Relaxed point defects in CuC2N3 (Cmcm)

Each is one defect in a periodic cell, named by the atoms that it adds and removes. Nearby atoms may have rearranged, and its site needn't be the most stable one. Unless it was free, the lattice is the bulk crystal's, which may come from another functional.

One interstitial Ni atom (C36Cu18N54Ni), loosely relaxed in r2SCAN+rVV10:
109
Lattice="5.0557 -8.6858 0 -5.0557 -8.6858 0 0 0 -15.6106" pbc="T T T"
Cu -1.68 -14.391 -15.561
Cu -1.675 -8.659 -15.588
Cu -1.691 -2.968 -15.562
N 0.221 -16.582 -14.072
N 1.47 -7.881 -14.099
N 1.69 -13.768 -13.979
N -1.683 -13.561 -13.958
N -3.388 -10.821 -13.98
N 0.018 -10.818 -13.979
Ni 3.372 -7.861 -14.029
N -0.014 -5.08 -13.989
N 3.365 -10.941 -13.915
N -1.68 -7.95 -13.938
C 1.807 -7.582 -12.956
C -0.125 -16.27 -12.936
C 1.678 -13.399 -12.868
C -3.379 -10.474 -12.86
C 0.004 -10.47 -12.859
C -0.004 -4.71 -12.877
C -1.687 -13.261 -12.824
C 3.364 -10.556 -12.808
C -1.687 -7.579 -12.826
N 0.169 -15.765 -11.77
N 1.493 -7.082 -11.792
N 1.667 -12.819 -11.722
N 3.362 -9.977 -11.663
N -3.369 -9.917 -11.706
N -0.015 -9.915 -11.704
N -1.695 -7.007 -11.679
N 0.001 -4.13 -11.731
N -1.692 -12.757 -11.644
C -0.003 -16.269 -10.612
C 1.67 -13.396 -10.574
C -3.374 -10.498 -10.562
C -0.003 -10.495 -10.56
C 1.678 -7.578 -10.632
C 0.007 -4.708 -10.583
C -1.688 -13.391 -10.525
C 3.365 -10.548 -10.515
C -1.69 -7.592 -10.536
N -0.056 -16.615 -9.491
N 1.671 -13.765 -9.462
N -3.374 -10.877 -9.453
N -0.001 -10.874 -9.451
N 1.735 -7.919 -9.509
N 0.012 -5.077 -9.472
N -1.686 -13.818 -9.435
N 3.367 -10.913 -9.402
N -1.688 -7.977 -9.429
Cu 1.774 -8.609 -7.856
Cu 1.662 -14.483 -7.818
Cu -0.011 -11.606 -7.815
Cu -1.685 -8.718 -7.795
Cu 4.966 -8.629 -7.84
Cu 3.368 -5.909 -7.809
Cu 0.025 -5.792 -7.827
Cu -1.686 -2.962 -7.773
Cu 1.691 -2.924 -7.816
N -0.008 -12.31 -6.166
N 1.728 -9.369 -6.228
N -3.373 -6.51 -6.171
N 0.004 -6.507 -6.182
N 1.692 -3.625 -6.167
N -0.043 -0.691 -6.208
N -1.682 -9.418 -6.142
N 3.371 -6.543 -6.128
N -1.688 -3.665 -6.129
C -0.001 -12.679 -5.054
C 1.721 -9.764 -5.125
C -3.369 -6.886 -5.062
C 0.004 -6.883 -5.073
C 1.689 -3.996 -5.056
C -0.03 -1.085 -5.105
C -1.68 -9.78 -5.028
C 3.374 -6.88 -5.005
C -1.685 -4.028 -5.016
N 1.726 -10.357 -3.984
N -0.025 -1.677 -3.963
N 0.009 -13.249 -3.902
N -1.677 -10.345 -3.874
N -3.363 -7.466 -3.916
N 0.004 -7.464 -3.927
N -1.681 -4.598 -3.865
N 1.687 -4.567 -3.904
N 3.378 -7.432 -3.845
C 0.01 -12.66 -2.76
C 1.646 -9.785 -2.838
C -3.369 -6.894 -2.767
C 0.002 -6.893 -2.778
C 1.681 -3.979 -2.762
C 0.049 -1.103 -2.817
C -1.679 -9.759 -2.732
C 3.374 -6.833 -2.708
C -1.686 -4.016 -2.721
N 0.012 -12.274 -1.654
N 1.567 -9.411 -1.731
N -3.376 -6.536 -1.651
N 0.003 -6.539 -1.66
N 1.678 -3.594 -1.655
N 0.125 -0.731 -1.709
N -1.68 -9.378 -1.624
N 3.371 -6.426 -1.609
N -1.688 -3.643 -1.611
Cu -4.739 -8.66 -0.091
Cu 1.384 -8.649 -0.115
Cu -3.377 -11.551 -0.011
Cu 0.008 -11.547 -0.01
Cu -3.367 -5.832 0
Cu -0.003 -5.839 -0.006

One interstitial Ni atom (C36Cu18N54Ni, charge -2), loosely relaxed in r2SCAN+rVV10:
109
Lattice="5.0557 -8.6858 0 -5.0557 -8.6858 0 0 0 -15.6106" pbc="T T T"
Cu -1.702 -8.549 -15.544
Cu 1.281 -15.135 -15.299
Cu 0.369 -6.457 -15.287
Cu 3.367 -11.144 -15.101
N 0.149 -16.381 -14.278
N 1.503 -7.704 -14.262
N -1.704 -13.774 -14.246
N -3.463 -10.812 -14.081
N 0.07 -10.814 -14.055
N 1.613 -13.799 -13.972
N 0.042 -5.124 -13.959
N -1.705 -7.88 -13.878
Ni 3.361 -8.884 -13.678
N 3.365 -11.097 -13.284
C -0.321 -16.481 -13.1
C -1.704 -13.37 -13.148
C 1.986 -7.8 -13.089
C -3.433 -10.466 -12.962
C 1.616 -13.43 -12.858
C 0.035 -10.465 -12.937
C -1.701 -7.555 -12.752
C 0.034 -4.752 -12.847
C 3.359 -10.21 -12.405
N 0.067 -15.853 -11.97
N -1.708 -12.77 -12.01
N 1.605 -7.174 -11.957
N -3.378 -9.92 -11.805
N -0.034 -9.919 -11.78
N 1.598 -12.875 -11.693
N 0.041 -4.195 -11.682
N -1.699 -7.026 -11.586
N 3.35 -10.018 -11.097
C -1.693 -13.359 -10.867
C -0.062 -16.272 -10.78
C 1.74 -7.589 -10.765
C -3.393 -10.503 -10.666
C 1.628 -13.46 -10.557
C 0.012 -10.5 -10.641
C -1.692 -7.628 -10.458
C 0.034 -4.785 -10.547
C 3.365 -10.741 -10.068
N -1.681 -13.739 -9.76
N -0.027 -16.503 -9.619
N -3.378 -10.882 -9.557
N 1.711 -7.814 -9.603
N 0.021 -10.878 -9.532
N 1.658 -13.82 -9.44
N -1.686 -8.027 -9.356
N 0.02 -5.147 -9.431
N 3.376 -11.189 -8.972
Cu 3.386 -5.884 -8.16
Cu -0.06 -17.23 -7.984
Cu 1.747 -8.545 -7.968
Cu 0.022 -11.605 -7.893
Cu 1.7 -2.923 -7.92
Cu -3.339 -5.786 -7.767
Cu -0.03 -5.811 -7.762
Cu -1.68 -8.723 -7.706
Cu -1.679 -3.288 -7.368
N 3.384 -6.455 -6.455
N 1.697 -9.302 -6.334
N 1.712 -3.589 -6.258
N 0.005 -0.612 -6.349
N 0.002 -12.269 -6.229
N -3.34 -6.45 -6.093
N -0.02 -6.467 -6.086
N -1.674 -9.395 -6.043
N -1.67 -3.776 -5.651
C 3.385 -6.815 -5.338
C 1.672 -9.69 -5.228
C 0.047 -0.998 -5.243
C 0.022 -12.642 -5.12
C 1.693 -3.959 -5.147
C -3.326 -6.793 -4.971
C -0.02 -6.806 -4.962
C -1.669 -9.769 -4.934
C -1.669 -3.986 -4.498
N 3.392 -7.404 -4.2
N 1.633 -10.281 -4.088
N 0.113 -1.586 -4.102
N 0.034 -13.225 -3.976
N 1.686 -4.538 -4.001
N -1.658 -10.348 -3.786
N -3.311 -7.368 -3.827
N -0.009 -7.379 -3.818
N -1.664 -4.424 -3.294
C 3.373 -6.869 -3.032
C 1.69 -9.718 -2.931
C 1.618 -3.964 -2.851
C 0.013 -1.026 -2.946
C 0.084 -12.654 -2.824
C -1.677 -9.753 -2.645
C -3.363 -6.854 -2.645
C 0.005 -6.862 -2.635
C -1.676 -3.759 -2.191
N 3.36 -6.557 -1.904
N 1.732 -9.371 -1.815
N -0.06 -0.68 -1.831
N 0.129 -12.278 -1.716
N 1.558 -3.586 -1.745
N -1.693 -9.36 -1.542
N -3.406 -6.58 -1.505
N 0.023 -6.587 -1.495
N -1.683 -3.276 -1.124
Cu 3.345 -6.007 -0.192
Cu 0.189 -11.558 -0.071
Cu 1.937 -8.705 -0.131
Cu 4.776 -8.705 -0.142
Cu 1.486 -2.865 -0.1

One interstitial Ni atom (C36Cu18N54Ni, charge -1, atomic moments summing to 0.8 μB), loosely relaxed in r2SCAN+rVV10:
109
Lattice="5.0557 -8.6858 0 -5.0557 -8.6858 0 0 0 -15.6106" pbc="T T T"
Cu -1.673 -8.605 -15.544
Cu 1.303 -15.093 -15.296
Cu 0.425 -6.334 -15.268
Cu 3.496 -11.303 -15.085
N 0.114 -16.382 -14.357
N -1.652 -13.646 -14.266
N 1.648 -7.586 -14.29
N -3.414 -10.799 -14.099
N 0.122 -10.799 -14.053
N 1.634 -13.83 -13.929
N -1.652 -7.897 -13.893
N 0.079 -5.132 -13.876
Ni 3.276 -8.912 -13.697
N 3.568 -10.957 -13.312
C -0.341 -16.478 -13.186
C -1.675 -13.306 -13.145
C 1.945 -7.747 -13.071
C -3.416 -10.458 -12.978
C 0.057 -10.46 -12.933
C 1.647 -13.444 -12.82
C -1.685 -7.568 -12.769
C 0.048 -4.757 -12.765
C 3.336 -10.215 -12.345
N -0.038 -15.865 -12.039
N -1.704 -12.754 -11.986
N 1.57 -7.165 -11.939
N -3.417 -9.912 -11.818
N -0.034 -9.918 -11.775
N 1.653 -12.87 -11.664
N -1.726 -7.034 -11.605
N 0.009 -4.186 -11.611
N 3.244 -10.004 -11.07
C -1.694 -13.361 -10.854
C -0.1 -16.292 -10.844
C -3.397 -10.498 -10.678
C 1.691 -7.593 -10.744
C -0.014 -10.504 -10.636
C 1.65 -13.462 -10.526
C -1.713 -7.636 -10.474
C 0.008 -4.774 -10.474
C 3.31 -10.738 -10.04
N -1.691 -13.759 -9.753
N -0.032 -16.53 -9.69
N -3.37 -10.877 -9.571
N 1.658 -7.831 -9.59
N -0.024 -10.886 -9.529
N 1.655 -13.842 -9.417
N -1.709 -8.035 -9.373
N -0.005 -5.148 -9.362
N 3.34 -11.207 -8.961
Cu 3.375 -5.842 -8.13
Cu -0.003 -17.19 -8.025
Cu -3.328 -11.604 -7.933
Cu -0.045 -11.608 -7.891
Cu 1.687 -8.523 -7.938
Cu -3.361 -5.822 -7.75
Cu -1.692 -8.728 -7.722
Cu -0.049 -5.831 -7.707
Cu -1.688 -3.304 -7.362
N 3.379 -6.462 -6.446
N 0.035 -0.579 -6.392
N 1.677 -9.299 -6.312
N 1.717 -3.599 -6.277
N -0.012 -12.283 -6.233
N -1.68 -9.409 -6.064
N -3.345 -6.484 -6.08
N -0.025 -6.503 -6.043
N -1.678 -3.81 -5.655
C 3.384 -6.821 -5.33
C 0.048 -0.981 -5.291
C 1.671 -9.702 -5.211
C 1.687 -3.965 -5.165
C 0.022 -12.652 -5.122
C -1.675 -9.779 -4.953
C -3.331 -6.83 -4.959
C -0.021 -6.842 -4.921
C -1.673 -4.028 -4.503
N 3.39 -7.399 -4.184
N 0.089 -1.579 -4.156
N 1.657 -10.299 -4.074
N 0.055 -13.229 -3.976
N 1.663 -4.539 -4.016
N -1.663 -10.356 -3.805
N -3.309 -7.406 -3.816
N -0.018 -7.408 -3.773
N -1.66 -4.474 -3.304
C 3.388 -6.835 -3.031
C -0.033 -1.042 -2.994
C 1.695 -9.734 -2.92
C 1.62 -3.959 -2.87
C 0.084 -12.654 -2.827
C -1.679 -9.769 -2.662
C -3.368 -6.897 -2.635
C 0.034 -6.886 -2.6
C -1.662 -3.836 -2.19
N 3.387 -6.484 -1.914
N -0.13 -0.717 -1.874
N 1.728 -9.378 -1.806
N 1.58 -3.581 -1.762
N 0.111 -12.279 -1.717
N -1.689 -9.389 -1.554
N -3.414 -6.619 -1.497
N 0.082 -6.596 -1.463
N -1.657 -3.383 -1.11
Cu -1.646 -14.468 -0.258
Cu 4.749 -8.685 -0.212
Cu 1.893 -8.591 -0.188
Cu 0.153 -11.554 -0.072
Cu 1.556 -2.85 -0.119

One interstitial Ni atom (C36Cu18N54Ni, charge +1, atomic moments summing to 1 μB), loosely relaxed in r2SCAN+rVV10:
109
Lattice="5.0557 -8.6858 0 -5.0557 -8.6858 0 0 0 -15.6106" pbc="T T T"
Cu -3.271 -11.493 -15.567
Cu -1.539 -2.966 -15.591
Cu 0.055 -5.819 -15.522
Cu 1.546 -9.059 -15.269
Ni 2.764 -6.856 -15.336
N -1.721 -13.943 -14.204
N 0.285 -10.548 -14.15
N 0.022 -16.707 -14.01
N 1.666 -13.76 -14.026
N 3.463 -10.901 -13.959
N -1.693 -7.901 -13.964
N -3.28 -10.804 -13.916
N 1.867 -7.809 -13.901
N 0.024 -5.082 -13.883
C -1.758 -13.608 -13.063
C 0.039 -10.419 -12.998
C 0.002 -16.334 -12.9
C 1.616 -13.389 -12.915
C -3.371 -10.467 -12.798
C 3.372 -10.534 -12.849
C -1.735 -7.561 -12.843
C -0.039 -4.714 -12.771
C 1.679 -7.641 -12.735
N -1.865 -13.089 -11.907
N -0.064 -15.745 -11.761
N 1.544 -12.814 -11.768
N -0.262 -10.038 -11.827
N 3.235 -9.957 -11.709
N -1.796 -7.015 -11.684
N -3.486 -9.926 -11.642
N 1.386 -7.236 -11.578
N -0.119 -4.145 -11.623
C -1.759 -13.575 -10.721
C -0.113 -10.598 -10.682
C -0.012 -16.301 -10.604
C 1.604 -13.392 -10.62
C 3.291 -10.529 -10.556
C -3.424 -10.526 -10.508
C -1.717 -7.607 -10.547
C -0.077 -4.722 -10.475
C 1.617 -7.742 -10.42
N -1.721 -13.867 -9.585
N -0.071 -10.958 -9.57
N 0.008 -16.648 -9.486
N 1.638 -13.764 -9.51
N -3.384 -10.927 -9.409
N 3.31 -10.897 -9.445
N -1.653 -7.997 -9.443
N -0.051 -5.099 -9.366
N 1.709 -8.073 -9.303
Cu -1.672 -14.445 -7.865
Cu 0.018 -11.588 -7.898
Cu -3.361 -5.816 -7.87
Cu 3.335 -11.604 -7.794
Cu -5.011 -8.66 -7.836
Cu -1.628 -8.703 -7.79
Cu 1.696 -2.938 -7.758
Cu -0.025 -5.814 -7.718
Cu 1.827 -8.694 -7.627
N 0.076 -12.207 -6.221
N -3.334 -6.516 -6.213
N 3.427 -6.357 -6.152
N 0.063 -0.695 -6.198
N -1.61 -9.414 -6.139
N 0.036 -6.542 -6.075
N -1.681 -3.631 -6.147
N 1.706 -3.613 -6.098
N 1.836 -9.341 -5.957
C 0.102 -12.58 -5.114
C -3.325 -6.89 -5.103
C 0.038 -1.084 -5.094
C -1.629 -9.781 -5.028
C 0.046 -6.913 -4.964
C 3.432 -6.693 -5.026
C -1.648 -4.013 -5.039
C 1.692 -3.961 -4.982
C 1.789 -9.727 -4.854
N 0.187 -13.154 -3.968
N -3.314 -7.466 -3.955
N 0.021 -1.672 -3.952
N -1.64 -10.355 -3.875
N 3.488 -7.239 -3.869
N -1.616 -4.598 -3.897
N 0.075 -7.487 -3.814
N 1.661 -4.52 -3.824
N 1.766 -10.333 -3.723
C 0.037 -12.674 -2.807
C -3.342 -6.895 -2.806
C -0.045 -1.092 -2.807
C -1.692 -9.761 -2.736
C 0.032 -6.906 -2.669
C 3.353 -6.787 -2.683
C -1.595 -4.031 -2.746
C 1.735 -3.961 -2.68
C 1.663 -9.857 -2.543
N -3.364 -6.529 -1.692
N -0.108 -0.718 -1.699
N -0.107 -12.444 -1.65
N -1.732 -9.382 -1.627
N 0.001 -6.527 -1.561
N -1.571 -3.668 -1.631
N 1.833 -3.634 -1.552
N 3.271 -6.56 -1.524
N 1.547 -9.644 -1.391
Cu -1.384 -13.279 -0.392
Cu 0.18 -11.363 -0.18
Cu 4.965 -8.677 -0.061
Cu -1.741 -8.598 -0.008
Cu -3.34 -5.819 -0.045

One interstitial Ni atom (C36Cu18N54Ni, charge +3, atomic moments summing to 0.9 μB), loosely relaxed in r2SCAN+rVV10:
109
Lattice="5.0557 -8.6858 0 -5.0557 -8.6858 0 0 0 -15.6106" pbc="T T T"
Cu -3.087 -5.761 -15.588
Cu -0.288 -5.767 -15.586
Cu -1.695 -2.976 -15.604
Cu 1.571 -9.021 -15.472
Cu -1.689 -8.597 -15.546
Cu 0.089 -0.318 -15.514
Ni 3.337 -7.024 -15.138
N -1.695 -13.847 -14.189
N -0.209 -16.559 -14.083
N 3.369 -10.878 -13.982
N -3.5 -10.629 -14.025
N 0.144 -10.613 -14.038
N 1.861 -7.871 -14.049
N 1.748 -13.738 -13.945
N -1.691 -7.88 -13.897
N -0.072 -5.056 -13.942
C -1.697 -13.567 -13.029
C -0.029 -16.314 -12.928
C 3.365 -10.513 -12.866
C -3.417 -10.407 -12.872
C 0.047 -10.403 -12.883
C 1.688 -7.626 -12.893
C 1.716 -13.382 -12.827
C -1.694 -7.556 -12.768
C -0.049 -4.696 -12.826
N -1.702 -13.108 -11.852
N 0.169 -15.841 -11.782
N 1.651 -12.824 -11.675
N -3.332 -9.943 -11.687
N -0.058 -9.948 -11.698
N 3.359 -9.92 -11.726
N 1.492 -7.153 -11.747
N 0.001 -4.134 -11.674
N -1.699 -7.014 -11.607
C -1.692 -13.59 -10.664
C 0.059 -16.378 -10.613
C -0.034 -10.551 -10.567
C -3.346 -10.549 -10.558
C 3.363 -10.49 -10.57
C 1.614 -7.692 -10.58
C 1.679 -13.397 -10.526
C -1.692 -7.611 -10.47
C -0.012 -4.706 -10.524
N 0.038 -16.718 -9.497
N -1.685 -13.9 -9.531
N -3.335 -10.939 -9.454
N -0.043 -10.939 -9.462
N 3.364 -10.853 -9.457
N 1.645 -8.036 -9.466
N 1.69 -13.77 -9.415
N -1.686 -8.004 -9.366
N -0.012 -5.079 -9.413
Cu -1.681 -14.443 -7.789
Cu -3.339 -11.604 -7.792
Cu -0.032 -11.6 -7.797
Cu -5.042 -8.697 -7.828
Cu 1.69 -8.703 -7.797
Cu -3.339 -5.807 -7.766
Cu -0.031 -5.801 -7.765
Cu -1.696 -2.915 -7.82
Cu -1.685 -8.741 -7.726
N -1.688 -3.643 -6.176
N -0.014 -0.674 -6.163
N 0.024 -12.261 -6.131
N -1.679 -9.456 -6.078
N 1.72 -9.357 -6.127
N -3.358 -6.534 -6.121
N 0 -6.533 -6.123
N 3.38 -6.361 -6.067
N 1.675 -3.585 -6.13
C -1.682 -4.015 -5.064
C -0.008 -1.066 -5.06
C 0.055 -12.615 -5.018
C -1.676 -9.808 -4.962
C 1.716 -9.746 -5.023
C -3.359 -6.9 -5.007
C 0.005 -6.899 -5.01
C 1.649 -3.937 -5.015
C 3.38 -6.69 -4.941
N 0.141 -13.172 -3.861
N 1.735 -10.346 -3.89
N -3.374 -7.467 -3.855
N 0.029 -7.464 -3.857
N -1.675 -4.591 -3.918
N 1.58 -4.494 -3.858
N -0.018 -1.667 -3.928
N -1.671 -10.364 -3.802
N 3.383 -7.214 -3.769
C -1.683 -4.035 -2.765
C 0.007 -12.661 -2.71
C 1.663 -9.866 -2.71
C -1.68 -9.768 -2.666
C -3.326 -6.894 -2.709
C -0.032 -6.893 -2.711
C 1.689 -3.974 -2.707
C 0.026 -1.182 -2.747
C 3.374 -6.772 -2.586
N -0.135 -12.391 -1.562
N 1.593 -9.628 -1.56
N -1.685 -9.389 -1.555
N -3.304 -6.52 -1.597
N -0.063 -6.521 -1.598
N -1.688 -3.697 -1.64
N 1.818 -3.697 -1.56
N 0.074 -0.937 -1.599
N 3.366 -6.515 -1.423
Cu -1.666 -13.175 -0.413
Cu -3.477 -11.357 -0.065
Cu 0.112 -11.339 -0.082

One interstitial Co atom (C36CoCu18N54, charge +3, atomic moments summing to 1.9 μB), loosely relaxed in r2SCAN+rVV10:
109
Lattice="5.0557 -8.6858 0 -5.0557 -8.6858 0 0 0 -15.6106" pbc="T T T"
Cu -3.286 -5.765 -15.57
Cu -0.119 -5.761 -15.542
Cu -1.684 -2.98 -15.488
Cu 1.511 -9.045 -15.352
Cu 0.077 -0.308 -15.443
Co 3.267 -7.079 -15.152
N -1.76 -13.853 -14.248
N -3.546 -10.619 -14.158
N 0.131 -10.601 -14.131
N -0.262 -16.588 -14.002
N -1.744 -7.871 -13.966
N 1.638 -13.724 -13.928
N 3.334 -10.862 -13.872
N 1.827 -7.908 -13.927
N -0.053 -5.04 -13.893
C -1.767 -13.543 -13.095
C -3.484 -10.396 -13.001
C -0.006 -10.4 -12.974
C -0.107 -16.304 -12.855
C 1.618 -13.368 -12.81
C 3.311 -10.51 -12.751
C 1.658 -7.637 -12.778
C -1.756 -7.538 -12.84
C -0.064 -4.688 -12.774
N -1.794 -13.061 -11.924
N -3.445 -9.916 -11.822
N -0.161 -9.944 -11.797
N 0.034 -15.787 -11.714
N 1.568 -12.804 -11.658
N -1.777 -6.996 -11.679
N 3.27 -9.927 -11.608
N 1.478 -7.135 -11.636
N -0.068 -4.126 -11.62
C -1.747 -13.55 -10.733
C -3.412 -10.507 -10.683
C -0.09 -10.523 -10.653
C -0.015 -16.34 -10.548
C 1.634 -13.372 -10.509
C 3.306 -10.498 -10.455
C 1.582 -7.675 -10.47
C -1.751 -7.59 -10.542
C -0.075 -4.699 -10.472
N -1.722 -13.859 -9.6
N -3.37 -10.88 -9.574
N -0.073 -10.888 -9.541
N -0.012 -16.696 -9.436
N 1.672 -13.735 -9.394
N -1.732 -7.982 -9.437
N 1.617 -8.021 -9.355
N -0.077 -5.067 -9.358
N 3.328 -10.858 -9.341
Cu -3.344 -11.563 -7.913
Cu -0.021 -11.563 -7.876
Cu -1.681 -14.432 -7.849
Cu -1.7 -8.71 -7.792
Cu 0.005 -0.021 -7.777
Cu 1.67 -8.71 -7.694
Cu -3.281 -5.778 -7.75
Cu -0.101 -5.813 -7.718
Cu -1.692 -2.931 -7.707
N 1.708 -3.582 -6.259
N 0.051 -12.259 -6.218
N -1.654 -9.434 -6.147
N 0.002 -6.562 -6.084
N -3.306 -6.535 -6.115
N 3.407 -6.373 -6.116
N -1.653 -3.67 -6.067
N 0.014 -0.702 -6.114
N 1.741 -9.394 -6.034
C 0.088 -12.622 -5.107
C 1.706 -3.941 -5.146
C -1.63 -9.791 -5.032
C -3.306 -6.904 -5.002
C 0.036 -6.92 -4.968
C 3.42 -6.704 -4.989
C -1.633 -4.031 -4.952
C 0.044 -1.078 -5.005
C 1.756 -9.768 -4.924
N 0.175 -13.187 -3.953
N 1.684 -4.505 -3.99
N -1.59 -10.355 -3.877
N -3.314 -7.474 -3.852
N 0.072 -1.667 -3.864
N 1.807 -10.355 -3.784
N 0.101 -7.479 -3.813
N 3.45 -7.224 -3.813
N -1.601 -4.6 -3.803
C 0.03 -12.686 -2.797
C 1.744 -3.981 -2.836
C -1.639 -9.772 -2.735
C -3.326 -6.899 -2.705
C 0.04 -6.901 -2.669
C -1.633 -4.041 -2.651
C 0.063 -1.165 -2.689
C 1.705 -9.862 -2.61
C 3.399 -6.81 -2.62
N 1.839 -3.703 -1.687
N -0.117 -12.426 -1.649
N -1.673 -9.409 -1.618
N -3.342 -6.525 -1.592
N 0.006 -6.523 -1.558
N 1.623 -9.603 -1.466
N 3.366 -6.567 -1.451
N -1.651 -3.694 -1.529
N 0.07 -0.9 -1.544
Cu -1.679 -13.261 -0.51
Cu -3.463 -11.386 -0.183
Cu 0.095 -11.424 -0.135
Cu -1.717 -8.583 -0.012

One interstitial Co atom (C36CoCu18N54, charge +1, atomic moments summing to 2 μB), loosely relaxed in r2SCAN+rVV10:
109
Lattice="5.0557 -8.6858 0 -5.0557 -8.6858 0 0 0 -15.6106" pbc="T T T"
Cu 1.653 -14.457 -15.556
Cu -1.705 -8.718 -15.551
Cu -0.015 -5.804 -15.595
Cu 3.307 -11.53 -15.275
Co 3.393 -8.719 -14.165
N 0.078 -16.454 -14.143
N -1.695 -13.691 -14.123
N -3.439 -10.844 -14.073
N 0.01 -10.839 -14.065
N 1.611 -7.8 -14.117
N -0.038 -5.031 -13.965
N 1.72 -13.684 -13.928
N -1.691 -7.96 -13.918
N 3.333 -10.708 -13.661
C -0.022 -16.29 -12.955
C -1.686 -13.34 -13.003
C -3.405 -10.488 -12.956
C 0.03 -10.485 -12.946
C 1.712 -7.601 -12.937
C 1.705 -13.353 -12.802
C -1.681 -7.598 -12.802
C -0.018 -4.686 -12.844
C 3.37 -10.387 -12.51
N -1.674 -12.777 -11.851
N 0.111 -15.769 -11.794
N -3.374 -9.915 -11.807
N 0.077 -9.913 -11.798
N 1.63 -7.072 -11.779
N -0.004 -4.127 -11.689
N 1.699 -12.806 -11.641
N -1.668 -7.034 -11.65
N 3.416 -9.948 -11.32
C -1.674 -13.356 -10.703
C -3.375 -10.49 -10.657
C 0.026 -16.303 -10.627
C 0.028 -10.483 -10.646
C 1.686 -7.617 -10.615
C 0.01 -4.727 -10.55
C 1.691 -13.416 -10.508
C -1.679 -7.631 -10.511
C 3.389 -10.613 -10.216
N -1.671 -13.734 -9.594
N 0.006 -16.621 -9.5
N -3.376 -10.856 -9.544
N 0.001 -10.844 -9.531
N 1.696 -7.94 -9.49
N 1.681 -13.821 -9.409
N -1.686 -8.028 -9.409
N 0.026 -5.12 -9.447
N 3.373 -11.06 -9.135
Cu 0.001 -17.325 -7.851
Cu -1.681 -14.433 -7.94
Cu -3.345 -11.558 -7.891
Cu -0.053 -11.549 -7.88
Cu -1.704 -8.767 -7.772
Cu 1.681 -8.654 -7.845
Cu -3.368 -5.851 -7.763
Cu 0.001 -5.828 -7.799
Cu -1.693 -3.166 -7.527
N 3.364 -6.483 -6.301
N 1.68 -3.602 -6.251
N -0.028 -12.282 -6.24
N 1.681 -9.427 -6.223
N -0.007 -6.549 -6.154
N -0.024 -0.729 -6.231
N -1.712 -9.443 -6.111
N -3.38 -6.558 -6.113
N -1.704 -3.801 -5.857
C 3.361 -6.861 -5.192
C -0.006 -12.668 -5.134
C 1.683 -9.808 -5.115
C 1.661 -3.984 -5.144
C -0.03 -1.114 -5.124
C -1.71 -9.809 -4.998
C -3.366 -6.902 -4.995
C -0.02 -6.905 -5.039
C -1.701 -4.081 -4.72
N 0.026 -13.257 -3.991
N 1.69 -10.374 -3.959
N 3.36 -7.44 -4.043
N 1.641 -4.574 -4.001
N -0.038 -1.683 -3.971
N -0.047 -7.467 -3.884
N -1.707 -10.383 -3.848
N -3.326 -7.454 -3.835
N -1.693 -4.578 -3.537
C 3.348 -6.855 -2.902
C -0.002 -12.694 -2.838
C 1.632 -9.745 -2.84
C 1.622 -4.011 -2.848
C 0 -1.057 -2.849
C -1.713 -9.811 -2.7
C -3.391 -6.903 -2.686
C -0.021 -6.911 -2.734
C -1.719 -3.96 -2.418
N 1.579 -9.305 -1.755
N 3.339 -6.474 -1.792
N 0.033 -0.621 -1.762
N -0.021 -12.344 -1.718
N 1.604 -3.664 -1.727
N -1.719 -9.447 -1.585
N -3.457 -6.595 -1.551
N 0.009 -6.591 -1.602
N -1.739 -3.565 -1.312
Cu -4.792 -8.272 -0.282
Cu -1.719 -14.353 -0.183
Cu 1.398 -8.313 -0.244
Cu -0.029 -11.599 -0.082
Cu 1.614 -2.926 -0.09
